Relaxed structures from a DFT study of a regular O atom near the interface of amorphous Al2O3 on ZnO(11-20)

They can include metastable forms and reference structures, such as a clean host or a free molecule. Learned potentials proposed many of the starting structures, and made any amorphous part.

A reaction's end (Al50HO139Zn64, charge +1), relaxed in r2SCAN:
254
Lattice="11.2082 0 0 0 10.4233 0 0 0 24.4161" pbc="T T T"
Zn 7.203 3.055 0.157
H 8.018 0.867 0.495
O 3.949 7.207 0.521
O 7.605 10.405 0.461
O 9.797 1.572 0.598
Zn 3.795 5.213 0.631
Zn 7.534 7.215 0.559
Zn 9.831 10.028 0.617
O 7.463 4.963 0.676
O 3.749 2.101 0.836
Zn 1.832 2.632 0.818
O 1.855 4.62 0.752
O 9.506 7.259 0.823
Zn 1.971 7.904 0.785
O 1.955 9.81 0.815
Zn 3.69 0.098 0.925
Zn 9.373 5.18 0.921
O 6.723 2.176 2.087
Zn 6.689 0.178 2.31
Zn 10.349 2.453 2.266
O 4.691 4.655 2.288
O 6.663 7.211 2.329
Zn 4.833 7.854 2.261
O 4.876 9.85 2.303
O 1.05 1.95 2.414
Zn 4.841 2.694 2.393
O 10.394 4.461 2.364
Zn 6.567 5.222 2.392
O 1.129 7.156 2.443
O 10.425 9.711 2.411
Zn 1.066 10.389 2.417
Zn 1.027 5.208 2.474
Zn 10.467 7.745 2.451
Zn 7.609 2.608 3.835
O 7.597 9.82 3.846
O 9.461 1.941 3.928
O 3.914 1.967 3.943
O 7.586 4.574 3.925
O 3.918 7.222 3.894
Zn 7.622 7.825 3.917
Zn 2.033 2.57 4.013
O 2.013 4.546 4.01
Zn 9.46 5.147 4.01
Zn 3.848 5.249 3.974
O 9.47 7.123 4.008
Zn 2.046 7.821 4.043
O 2.052 9.791 4.013
Zn 3.913 10.409 3.973
Zn 9.476 10.389 3.993
O 6.715 1.951 5.477
O 4.823 4.572 5.542
Zn 6.719 10.394 5.542
O 1.092 1.933 5.607
Zn 10.428 2.545 5.554
Zn 4.852 2.593 5.57
O 10.43 4.522 5.585
Zn 1.08 5.167 5.642
Zn 6.692 5.203 5.566
O 1.099 7.144 5.627
O 6.717 7.178 5.556
Zn 4.848 7.791 5.555
Zn 10.433 7.762 5.611
O 10.426 9.743 5.583
O 4.857 9.765 5.551
Zn 1.084 10.38 5.624
Zn 7.658 2.537 7.122
O 7.644 4.516 7.131
O 7.654 9.734 7.13
O 3.921 1.93 7.16
O 9.524 1.904 7.18
Zn 2.048 2.547 7.228
O 2.04 4.524 7.223
Zn 9.514 5.131 7.235
Zn 3.899 5.163 7.19
O 3.919 7.14 7.164
O 9.512 7.11 7.215
Zn 7.65 7.758 7.199
O 2.045 9.736 7.206
Zn 9.52 10.349 7.243
Zn 3.909 10.373 7.171
Zn 2.047 7.76 7.251
O 6.753 1.889 8.751
Zn 4.893 2.538 8.768
Zn 10.473 2.496 8.806
O 4.849 4.518 8.788
O 10.461 4.474 8.826
Zn 6.718 5.137 8.751
O 6.731 7.114 8.833
Zn 10.471 7.726 8.819
Zn 4.863 7.753 8.79
O 4.867 9.725 8.752
O 10.459 9.702 8.844
Zn 6.74 10.33 8.782
Zn 1.107 10.355 8.832
O 1.147 1.911 8.857
Zn 1.114 5.113 8.869
O 1.132 7.096 8.868
Zn 7.728 2.484 10.349
O 7.676 4.463 10.302
O 7.703 9.657 10.342
Zn 3.9 10.354 10.349
O 9.585 1.805 10.429
O 3.986 1.915 10.379
Zn 3.917 5.118 10.414
O 9.558 7.044 10.414
O 3.957 7.097 10.407
O 2.051 9.69 10.397
Zn 2.117 2.525 10.474
O 2.047 4.514 10.482
Zn 9.549 5.051 10.488
Zn 2.087 7.725 10.466
Zn 7.694 7.692 10.452
Zn 9.577 10.232 10.552
O 4.93 9.719 11.898
O 6.798 1.812 12.014
Zn 10.634 2.351 11.997
Zn 4.895 2.474 12.046
Zn 6.818 5.07 11.978
Zn 4.878 7.73 12.039
Zn 6.819 10.206 12.045
O 1.308 1.774 12.129
O 10.53 4.33 12.07
O 4.917 4.495 12.05
Zn 10.467 7.593 12.071
Zn 1.204 10.223 12.139
Zn 1.16 5.079 12.216
O 1.224 7.139 12.232
O 6.732 7.053 12.217
O 10.532 9.579 12.198
O 8.014 4.114 13.112
O 9.221 6.498 13.194
O 8.081 9.25 13.164
O 2.67 9.398 13.202
O 9.308 1.522 13.41
O 3.738 1.596 13.363
Al 7.757 2.43 13.404
O 2.486 4.163 13.363
O 3.767 6.769 13.387
Al 4.161 10.309 13.484
Al 9.66 4.813 13.636
Al 4.026 5.011 13.551
Al 7.851 7.552 13.566
Al 2.301 7.744 13.578
Al 2.183 2.397 13.722
Al 9.597 9.937 13.889
O 0.209 5.533 14.346
O 0.579 2.871 14.352
O 5.542 9.964 14.438
O 11.102 0.263 14.604
Al 10.398 1.95 14.838
O 6.792 1.997 14.807
O 4.92 4.221 14.835
O 9.946 8.34 14.822
O 9.517 3.707 15.075
Al 11.143 7.064 15.138
O 1.367 8.11 15.088
Al 1.274 4.339 15.306
O 7.516 7.345 15.326
Al 6.786 0.262 15.365
O 8.548 10.371 15.513
O 2.434 0.355 15.741
O 2.722 5.553 15.706
Al 0.992 9.853 15.703
O 2.515 2.993 15.779
Al 6.161 3.234 15.926
Al 3.783 4.165 16.237
O 6.858 4.878 16.244
O 4.961 7.723 16.323
Al 8.975 7.83 16.262
Al 6.302 6.551 16.417
O 10.125 1.827 16.605
O 10.288 6.659 16.63
Al 9.947 3.582 16.782
Al 3.159 1.527 16.851
O 4.657 2.702 16.928
O 0.35 4.36 16.89
Al 3.422 6.755 16.969
O 6.323 0.08 17.052
Al 9.438 0.202 17.08
O 11.08 9.749 17.204
O 7.269 2.77 17.344
O 4.529 5.385 17.465
Al 5.008 9.143 17.606
O 1.713 6.827 17.733
O 8.704 8.802 17.694
O 3.943 0.103 17.877
Al 7.405 4.598 17.908
Al 0.168 5.922 17.967
O 7.182 6.594 18.012
Al 6.995 1.281 18.202
O 9.17 4.441 18.155
O 2.125 1.637 18.426
O 3.851 7.923 18.398
O 8.648 0.762 18.617
O 2.759 4.19 18.9
Al 7.576 8.098 18.88
Al 11.081 9.061 18.852
Al 4.492 4.517 19.029
Al 1.292 3.087 19.092
O 10.676 7.335 19.109
Al 2.338 7.679 19.146
O 6.125 9.108 19.139
Al 2.8 0.175 19.184
O 6.251 4.2 19.239
O 1.607 9.274 19.316
O 10.835 2.408 19.379
O 0.348 4.785 19.412
Al 9.939 3.97 19.745
O 6.256 1.5 19.896
Al 9.642 1.287 20.075
O 10.357 9.974 20.202
O 8.618 2.799 20.363
Al 5.678 10.284 20.403
Al 6.932 3.145 20.509
O 2.182 6.669 20.497
O 8.155 7.748 20.525
Al 9.808 6.954 20.605
Al 2.328 4.83 20.666
O 3.88 10.342 20.658
O 4.199 4.77 20.79
O 1.729 3.074 20.871
O 9.42 5.245 20.915
O 6.858 4.374 21.839
O 11.015 7.542 21.774
O 6.6 9.694 21.807
Al 10.844 9.986 21.948
O 1.332 0.202 22.039
O 10.084 1.213 21.999
Al 5.275 5.125 22.117
Al 7.098 7.853 22.116
Al 1.578 2.013 22.201
O 5.475 6.89 22.221
Al 1.608 7.091 22.156
Al 3.092 10.146 22.323
O 1.867 5.273 22.374
Al 8.607 4.949 22.503
O 2.916 8.307 22.548
O 3.222 1.616 22.722
O 8.372 6.774 22.87
O 8.724 3.349 23.306
Al 10.066 2.266 23.424
Al 4.569 7.989 23.428
O 10.167 9.177 23.389
O 6.049 1.68 23.546
O 0.616 2.857 23.495
O 4.625 4.218 23.529
Al 10.26 7.317 23.54
Al 6.309 10.258 23.533
Al 4.461 2.445 23.646
O 10.293 5.32 23.553
O 4.491 9.871 23.557
Al 0.839 5.017 23.74
O 0.886 6.962 23.921
O 6.433 8.391 23.87

A reaction's end (Al50HO139Zn64, charge +1), relaxed in HSE06:
254
Lattice="11.2082 0 0 0 10.4233 0 0 0 24.4161" pbc="T T T"
O 7.545 0.045 0.35
Zn 7.57 7.015 0.439
Zn 9.494 0.029 0.55
O 3.993 7.188 0.516
O 9.797 2.019 0.634
Zn 3.937 5.191 0.647
O 9.607 7.273 0.643
Zn 7.885 2.887 0.705
O 3.967 2.053 0.758
Zn 2.034 2.594 0.835
O 2.021 4.624 0.805
Zn 2.071 7.883 0.792
O 2.052 9.795 0.79
Zn 3.795 0.053 0.897
O 7.737 4.868 0.89
Zn 9.62 5.26 0.886
Zn 6.812 0.12 2.166
O 6.844 2.153 2.212
Zn 4.933 7.853 2.246
O 10.379 9.843 2.233
O 4.821 4.644 2.304
O 6.756 7.198 2.262
O 4.949 9.841 2.303
Zn 1.072 10.393 2.328
O 1.186 1.958 2.412
Zn 10.542 2.6 2.366
Zn 4.962 2.681 2.381
O 10.538 4.585 2.448
O 1.133 7.241 2.424
Zn 10.468 7.878 2.354
Zn 6.697 5.217 2.47
Zn 1.158 5.287 2.481
O 7.65 9.845 3.817
Zn 9.532 0 3.93
O 3.998 1.982 3.927
O 9.572 1.979 3.947
Zn 7.711 2.614 3.947
O 3.967 7.232 3.869
O 9.532 7.207 3.936
Zn 7.662 7.855 3.877
Zn 3.957 10.418 3.939
Zn 2.123 2.594 4.027
O 2.103 4.576 4.026
O 7.685 4.583 4.024
Zn 9.539 5.224 4.03
Zn 3.942 5.255 3.971
Zn 2.094 7.858 4.022
O 2.073 9.828 3.963
O 6.764 1.952 5.534
O 6.758 7.205 5.531
Zn 4.881 7.804 5.545
O 4.881 9.78 5.54
O 10.463 9.778 5.546
Zn 6.754 10.392 5.509
O 1.156 1.963 5.61
Zn 4.904 2.599 5.578
Zn 10.494 2.584 5.593
O 4.879 4.584 5.565
O 10.487 4.565 5.617
Zn 1.141 5.194 5.64
Zn 6.744 5.226 5.613
O 1.143 7.176 5.606
Zn 10.474 7.795 5.58
Zn 1.128 10.407 5.591
O 7.678 9.753 7.129
O 3.956 1.945 7.168
O 9.564 1.923 7.197
Zn 2.085 2.564 7.246
Zn 7.695 2.551 7.172
O 2.073 4.544 7.24
O 7.682 4.534 7.184
Zn 3.933 5.176 7.198
O 9.546 7.142 7.191
O 3.947 7.157 7.16
Zn 2.072 7.778 7.244
Zn 7.677 7.777 7.191
O 2.064 9.758 7.196
Zn 3.936 10.385 7.161
Zn 9.548 10.364 7.214
Zn 9.55 5.157 7.25
O 6.769 1.898 8.785
Zn 4.907 2.546 8.789
Zn 10.492 2.509 8.833
O 4.864 4.529 8.809
Zn 6.732 5.151 8.784
O 6.749 7.132 8.829
Zn 10.481 7.741 8.82
Zn 4.875 7.762 8.798
O 4.875 9.736 8.758
O 10.464 9.719 8.843
Zn 6.755 10.337 8.779
Zn 1.118 10.362 8.823
O 1.165 1.921 8.865
O 10.475 4.492 8.855
Zn 1.129 5.129 8.871
O 1.146 7.116 8.864
O 7.674 4.475 10.345
Zn 3.898 10.357 10.35
O 3.984 1.92 10.395
Zn 7.729 2.493 10.387
Zn 3.915 5.123 10.424
O 3.956 7.105 10.416
O 9.561 7.061 10.421
O 2.043 9.696 10.406
O 7.697 9.666 10.361
O 9.589 1.817 10.45
Zn 2.114 2.526 10.496
O 2.045 4.519 10.493
Zn 9.546 5.066 10.504
Zn 2.085 7.731 10.477
Zn 7.694 7.701 10.464
Zn 9.574 10.242 10.55
O 4.905 9.715 11.91
O 6.783 1.814 12.041
Zn 10.612 2.361 12.034
Zn 6.804 5.069 12.015
O 1.285 1.773 12.148
Zn 4.873 2.466 12.075
O 10.508 4.339 12.101
O 4.898 4.494 12.072
Zn 10.443 7.594 12.098
Zn 4.856 7.722 12.068
Zn 1.188 10.22 12.146
Zn 6.798 10.204 12.053
Zn 1.141 5.074 12.215
O 1.2 7.131 12.249
O 6.716 7.054 12.236
O 10.507 9.58 12.225
O 7.994 4.106 13.151
O 9.194 6.494 13.218
O 8.048 9.244 13.197
O 2.64 9.382 13.221
O 9.278 1.515 13.436
O 3.7 1.584 13.381
Al 7.733 2.426 13.435
O 2.451 4.154 13.364
O 3.73 6.756 13.406
Al 4.126 10.299 13.483
Al 3.985 4.999 13.552
Al 7.826 7.545 13.592
Al 2.264 7.732 13.599
Al 2.151 2.398 13.742
Al 9.637 4.809 13.667
Al 9.567 9.923 13.91
O 0.538 2.865 14.36
O 0.157 5.525 14.395
O 5.497 9.944 14.44
O 11.054 0.248 14.647
O 6.739 1.975 14.812
O 4.857 4.195 14.838
Al 10.363 1.942 14.855
O 9.906 8.323 14.862
O 9.491 3.696 15.105
O 1.328 8.103 15.11
Al 11.109 7.055 15.185
Al 1.209 4.324 15.337
O 7.472 7.319 15.346
Al 6.749 0.233 15.35
O 8.506 10.351 15.527
O 2.647 5.541 15.714
Al 0.942 9.838 15.742
O 2.376 0.34 15.772
O 2.466 2.973 15.773
Al 6.095 3.208 15.929
Al 3.717 4.162 16.225
O 6.795 4.847 16.227
O 4.911 7.705 16.324
Al 8.923 7.805 16.288
Al 6.235 6.518 16.423
O 10.091 1.808 16.61
O 10.246 6.651 16.674
Al 9.906 3.554 16.812
Al 3.111 1.511 16.863
O 0.307 4.331 16.944
O 6.279 0.033 17.029
O 4.591 2.721 16.959
Al 3.35 6.753 16.963
Al 9.418 0.182 17.064
O 7.234 2.728 17.323
O 11.029 9.731 17.255
O 4.476 5.397 17.428
Al 4.961 9.117 17.586
O 1.637 6.826 17.733
O 8.66 8.754 17.728
O 3.916 0.095 17.87
Al 7.346 4.573 17.88
Al 0.107 5.927 18.001
O 7.132 6.532 18.009
Al 6.97 1.218 18.151
O 9.108 4.444 18.155
O 2.088 1.606 18.434
O 3.756 7.935 18.368
O 8.626 0.729 18.588
O 2.647 4.192 18.78
Al 4.389 4.456 18.934
Al 7.541 8.015 18.892
Al 10.993 9.088 18.935
Al 1.237 3.071 19.031
O 6.138 4.129 19.138
Al 2.253 7.693 19.133
O 6.087 9.022 19.098
Al 2.773 0.141 19.177
O 10.615 7.356 19.206
O 10.762 2.459 19.269
O 1.535 9.284 19.332
O 0.284 4.826 19.468
Al 9.875 3.979 19.738
O 6.211 1.4 19.823
Al 9.606 1.349 20.002
O 8.523 2.777 20.297
O 10.323 10.093 20.296
Al 6.808 3.044 20.36
Al 5.662 10.186 20.368
O 2.087 6.687 20.485
O 8.104 7.635 20.546
Al 2.204 4.841 20.579
O 3.876 10.258 20.617
O 4.065 4.749 20.667
Al 9.757 6.869 20.692
O 1.679 3.078 20.808
O 9.329 5.158 20.969
O 6.629 4.25 21.664
O 6.593 9.559 21.741
O 10.928 7.432 21.895
O 1.419 0.237 21.978
O 10.308 1.585 22.013
Al 5.108 5.091 22
Al 10.889 10.337 21.995
O 5.327 6.839 22.13
Al 6.991 7.686 22.077
Al 1.674 2.025 22.155
Al 1.602 7.042 22.171
O 1.9 5.256 22.347
Al 3.138 10.128 22.294
Al 8.24 4.753 22.367
O 3.338 1.599 22.608
O 2.886 8.293 22.567
O 8.048 6.448 22.878
O 6.081 1.602 23.117
H 6.913 2.129 23.057
O 8.407 3.181 23.181
Al 10.171 2.752 23.434
Al 4.552 7.951 23.398
O 10.318 9.47 23.423
Al 4.538 2.444 23.537
O 4.599 4.205 23.459
O 4.546 9.841 23.514
Al 6.393 10.1 23.476
O 0.951 2.799 23.572
Al 10.546 7.719 23.628
O 10.472 4.586 23.682
Al 1.01 4.811 23.759
O 6.413 8.257 23.8
O 0.915 6.904 23.948

A reaction's end (Al50HO139Zn64, charge +1), relaxed in HSE06:
254
Lattice="11.2082 0 0 0 10.4233 0 0 0 24.4161" pbc="T T T"
O 7.523 0.058 0.482
O 3.968 7.188 0.493
H 7.711 1 0.614
O 9.829 1.629 0.568
O 7.455 4.958 0.573
Zn 3.806 5.193 0.631
Zn 7.523 7.195 0.557
Zn 9.686 10.117 0.594
O 1.857 4.626 0.73
O 3.733 2.081 0.814
Zn 1.803 2.621 0.795
O 9.496 7.237 0.798
Zn 1.984 7.904 0.787
O 1.958 9.802 0.812
Zn 3.692 0.074 0.932
Zn 9.37 5.164 0.877
O 6.629 2.029 2.301
Zn 10.324 2.447 2.27
O 10.375 4.462 2.332
O 4.692 4.615 2.277
Zn 6.59 5.12 2.336
O 6.66 7.133 2.32
Zn 4.83 7.786 2.275
O 4.813 9.77 2.329
Zn 6.612 0.101 2.423
O 1.034 1.946 2.399
Zn 4.815 2.642 2.411
O 1.108 7.149 2.42
Zn 10.445 7.759 2.426
O 10.369 9.718 2.365
Zn 1.021 10.379 2.385
Zn 1.011 5.199 2.46
O 9.458 1.916 3.94
Zn 7.587 2.557 3.9
O 7.583 4.542 3.915
O 3.897 7.176 3.903
Zn 7.611 7.749 3.924
O 7.59 9.736 3.901
O 3.861 1.933 3.969
Zn 1.994 2.55 4.013
O 1.991 4.532 3.995
Zn 9.455 5.12 4
Zn 3.843 5.2 3.969
O 9.478 7.097 3.992
Zn 2.025 7.795 4.032
O 1.998 9.766 3.998
Zn 3.862 10.376 3.992
Zn 9.456 10.361 3.987
O 4.809 4.535 5.547
O 1.074 1.915 5.621
O 6.696 1.912 5.554
Zn 4.832 2.548 5.579
Zn 10.411 2.522 5.569
O 10.418 4.503 5.584
Zn 1.072 5.145 5.64
Zn 6.682 5.156 5.562
O 1.09 7.125 5.626
O 6.701 7.134 5.57
Zn 10.421 7.74 5.607
Zn 4.833 7.756 5.561
O 4.829 9.734 5.562
O 10.406 9.722 5.586
Zn 1.064 10.359 5.625
Zn 6.699 10.355 5.575
O 7.634 4.501 7.147
O 3.907 1.91 7.188
O 9.515 1.887 7.203
Zn 2.037 2.529 7.235
Zn 7.649 2.519 7.17
O 2.029 4.51 7.229
Zn 3.894 5.139 7.199
Zn 9.506 5.113 7.237
O 3.91 7.119 7.181
O 9.507 7.095 7.22
Zn 2.038 7.74 7.249
Zn 7.64 7.73 7.207
O 2.028 9.72 7.211
O 7.641 9.706 7.165
Zn 9.506 10.328 7.248
Zn 3.896 10.352 7.19
O 6.743 1.879 8.799
Zn 4.881 2.526 8.789
Zn 10.469 2.488 8.821
O 4.838 4.509 8.809
O 10.453 4.469 8.837
Zn 6.71 5.125 8.769
Zn 4.857 7.738 8.803
Zn 10.465 7.715 8.825
O 4.853 9.713 8.777
Zn 1.101 10.343 8.842
Zn 6.728 10.319 8.808
O 1.141 1.902 8.874
Zn 1.11 5.104 8.878
O 1.129 7.09 8.879
O 6.726 7.103 8.853
O 10.45 9.693 8.857
O 7.663 4.467 10.332
O 9.58 1.81 10.449
O 3.984 1.913 10.411
Zn 7.721 2.486 10.387
Zn 3.915 5.117 10.439
O 9.556 7.046 10.431
O 3.958 7.097 10.432
O 2.046 9.691 10.414
O 7.691 9.656 10.375
Zn 3.901 10.35 10.381
Zn 2.115 2.519 10.486
O 2.044 4.512 10.499
Zn 9.539 5.053 10.495
Zn 2.089 7.726 10.472
Zn 7.691 7.691 10.468
Zn 9.566 10.237 10.557
O 4.925 9.719 11.938
Zn 10.624 2.361 12.016
Zn 6.806 5.074 12.01
O 1.3 1.782 12.147
O 6.796 1.825 12.058
Zn 4.889 2.481 12.077
O 10.527 4.339 12.084
O 4.901 4.505 12.092
Zn 10.465 7.604 12.083
Zn 4.879 7.727 12.068
Zn 6.812 10.216 12.074
Zn 1.159 5.083 12.228
O 1.222 7.146 12.244
O 6.74 7.058 12.248
O 10.522 9.588 12.213
Zn 1.2 10.228 12.153
O 8.018 4.126 13.133
O 9.234 6.51 13.225
O 8.073 9.26 13.197
O 2.664 9.405 13.225
O 9.307 1.534 13.427
O 3.726 1.6 13.383
Al 7.763 2.448 13.437
O 2.472 4.17 13.403
O 3.757 6.776 13.409
Al 4.151 10.317 13.513
Al 9.665 4.82 13.645
Al 4.011 5.021 13.595
Al 7.862 7.56 13.588
Al 2.293 7.75 13.586
Al 2.175 2.396 13.733
Al 9.595 9.947 13.901
O 0.584 2.872 14.374
O 0.219 5.541 14.353
O 5.529 9.995 14.475
O 11.1 0.273 14.608
O 6.799 2.015 14.838
Al 10.399 1.956 14.847
O 9.948 8.354 14.836
O 4.925 4.224 14.86
O 9.525 3.714 15.076
Al 11.139 7.071 15.136
O 1.36 8.119 15.09
Al 1.294 4.347 15.294
O 7.529 7.348 15.344
Al 6.793 0.278 15.378
O 8.554 10.391 15.523
O 2.429 0.368 15.748
O 2.749 5.562 15.705
Al 0.992 9.862 15.698
O 2.523 3.002 15.798
Al 6.157 3.246 15.952
Al 3.787 4.173 16.259
O 6.864 4.885 16.261
O 4.983 7.727 16.333
Al 8.986 7.839 16.272
Al 6.319 6.556 16.433
O 10.131 1.844 16.61
O 10.299 6.669 16.633
Al 9.973 3.6 16.772
Al 3.161 1.538 16.852
O 0.369 4.378 16.88
O 4.658 2.722 16.959
Al 3.444 6.764 16.968
O 6.342 0.088 17.065
Al 9.451 0.218 17.077
O 11.086 9.767 17.196
O 7.263 2.786 17.372
O 4.544 5.399 17.476
Al 5.019 9.154 17.599
O 1.733 6.833 17.715
O 8.719 8.812 17.697
O 3.959 0.115 17.863
Al 7.42 4.606 17.917
Al 0.192 5.932 17.953
O 7.2 6.602 18.02
O 9.188 4.452 18.138
Al 7.018 1.285 18.206
O 2.143 1.638 18.431
O 3.853 7.943 18.386
O 8.668 0.773 18.616
Al 11.097 9.083 18.836
O 2.775 4.19 18.887
Al 7.583 8.114 18.869
Al 4.504 4.516 19.023
Al 1.315 3.089 19.085
O 10.713 7.357 19.096
Al 2.339 7.693 19.123
O 6.13 9.113 19.133
Al 2.821 0.175 19.168
O 6.269 4.226 19.264
O 1.62 9.288 19.293
O 10.856 2.424 19.365
O 0.38 4.793 19.398
Al 9.966 3.984 19.714
O 6.28 1.502 19.896
Al 9.672 1.3 20.067
O 10.37 9.982 20.186
O 8.644 2.822 20.34
Al 5.688 10.29 20.391
Al 6.956 3.138 20.494
O 2.181 6.688 20.475
O 8.171 7.784 20.508
Al 2.319 4.847 20.638
Al 9.831 7.02 20.585
O 3.895 10.346 20.642
O 4.194 4.792 20.773
O 1.741 3.085 20.862
O 9.459 5.3 20.851
O 11.037 7.634 21.758
O 6.603 9.699 21.794
O 6.842 4.307 21.888
Al 10.853 9.956 21.935
O 1.343 0.179 22.018
O 10.122 1.208 21.974
Al 5.268 5.128 22.091
Al 1.63 7.122 22.132
Al 7.122 7.868 22.1
Al 1.575 1.994 22.165
O 5.51 6.88 22.216
O 1.884 5.304 22.349
Al 3.107 10.143 22.303
Al 8.772 5.027 22.461
O 2.957 8.309 22.523
O 3.216 1.597 22.689
O 8.427 6.802 22.816
O 8.847 3.404 23.161
O 6.031 1.705 23.448
Al 10.117 2.264 23.395
Al 4.594 7.988 23.416
O 10.14 9.21 23.398
O 0.652 2.846 23.465
O 4.655 4.194 23.515
O 10.339 5.367 23.518
Al 10.275 7.37 23.539
Al 6.309 10.265 23.512
Al 4.424 2.42 23.631
O 4.508 9.873 23.554
Al 0.876 5.069 23.723
O 6.471 8.396 23.843
O 0.906 6.998 23.889
Zn 7.067 3.327 23.952
